Relaxed structures: Si/Si0.5Ge0.5 on Si0.25Ge0.75(001)

Each layer is strained to the substrate's lattice, and an alloy is one quasirandom cell.

A superlattice of the two layers (Ge22Si74), relaxed in r2SCAN:
96
Lattice="7.9139 0 0 0 7.9139 0 0 0 32.3796" pbc="T T T"
Si 3.957 0 0.637
Si 3.957 3.957 0.646
Si 0 0 0.674
Si 0 3.957 0.683
Si 1.985 0.005 1.982
Si 1.985 3.952 1.988
Si 5.929 3.962 1.988
Si 5.929 7.909 1.981
Si 1.983 1.977 3.317
Si 5.931 1.977 3.308
Si 1.983 5.936 3.308
Si 5.931 5.937 3.317
Si 3.959 1.978 4.645
Si 7.912 1.978 4.636
Si 0.002 5.936 4.636
Si 3.955 5.936 4.645
Si 0 0 5.965
Si 3.957 0 5.971
Si 0 3.957 5.965
Si 3.957 3.957 5.97
Si 1.978 0.001 7.295
Si 5.936 -0.001 7.295
Si 1.978 3.956 7.296
Si 5.936 3.957 7.296
Si 1.978 1.977 8.623
Si 5.936 1.977 8.623
Si 1.978 5.937 8.623
Si 5.936 5.937 8.623
Si 0 1.976 9.95
Si 3.956 1.977 9.951
Si 0 5.938 9.95
Si 3.957 5.937 9.951
Si 0 0 11.282
Si 3.957 0 11.285
Si 0 3.957 11.272
Si 3.957 3.957 11.275
Si 5.937 0.002 12.613
Si 1.976 3.959 12.599
Si 5.938 3.955 12.599
Si 1.977 7.912 12.613
Si 1.976 1.985 13.93
Si 5.938 1.986 13.938
Si 1.976 5.928 13.938
Si 5.938 5.929 13.93
Si 0.005 2.002 15.264
Si 3.952 2.002 15.252
Si 3.962 5.912 15.252
Si 7.909 5.912 15.264
Ge 0 0 16.628
Ge 3.957 0 16.611
Si 0 3.957 16.613
Si 3.957 3.957 16.596
Si 5.928 3.934 17.932
Si 1.986 3.98 17.932
Si 5.928 0.022 17.993
Si 1.986 7.892 17.993
Ge 2.003 1.995 19.314
Si 5.91 1.995 19.304
Si 2.004 5.919 19.304
Ge 5.91 5.919 19.314
Si 3.987 2.009 20.681
Ge 7.881 2.01 20.695
Ge 0.033 5.904 20.695
Si 3.927 5.904 20.681
Ge 3.957 0 22.027
Si 3.957 3.957 22.027
Ge 0 0 22.094
Si 0 3.957 22.089
Ge 1.995 3.925 23.43
Ge 5.919 3.989 23.43
Ge 1.998 0.031 23.493
Ge 5.916 7.883 23.493
Si 2.011 1.998 24.865
Ge 5.905 1.998 24.864
Ge 2.009 5.916 24.864
Si 5.903 5.916 24.865
Ge 0.032 2.012 26.237
Si 3.928 2.012 26.235
Si 3.985 5.902 26.235
Ge 7.882 5.902 26.237
Ge 0 0 27.641
Ge 3.957 0 27.58
Si 0 3.957 27.647
Si 3.957 3.957 27.592
Si 5.92 3.926 28.944
Si 1.994 3.988 28.944
Si 5.917 0.03 28.981
Si 1.997 7.884 28.981
Ge 2.011 1.986 30.304
Si 5.903 1.985 30.314
Si 2.011 5.929 30.314
Ge 5.903 5.928 30.304
Si 3.979 1.984 31.694
Ge 7.889 1.983 31.686
Ge 0.025 5.931 31.686
Si 3.935 5.93 31.694
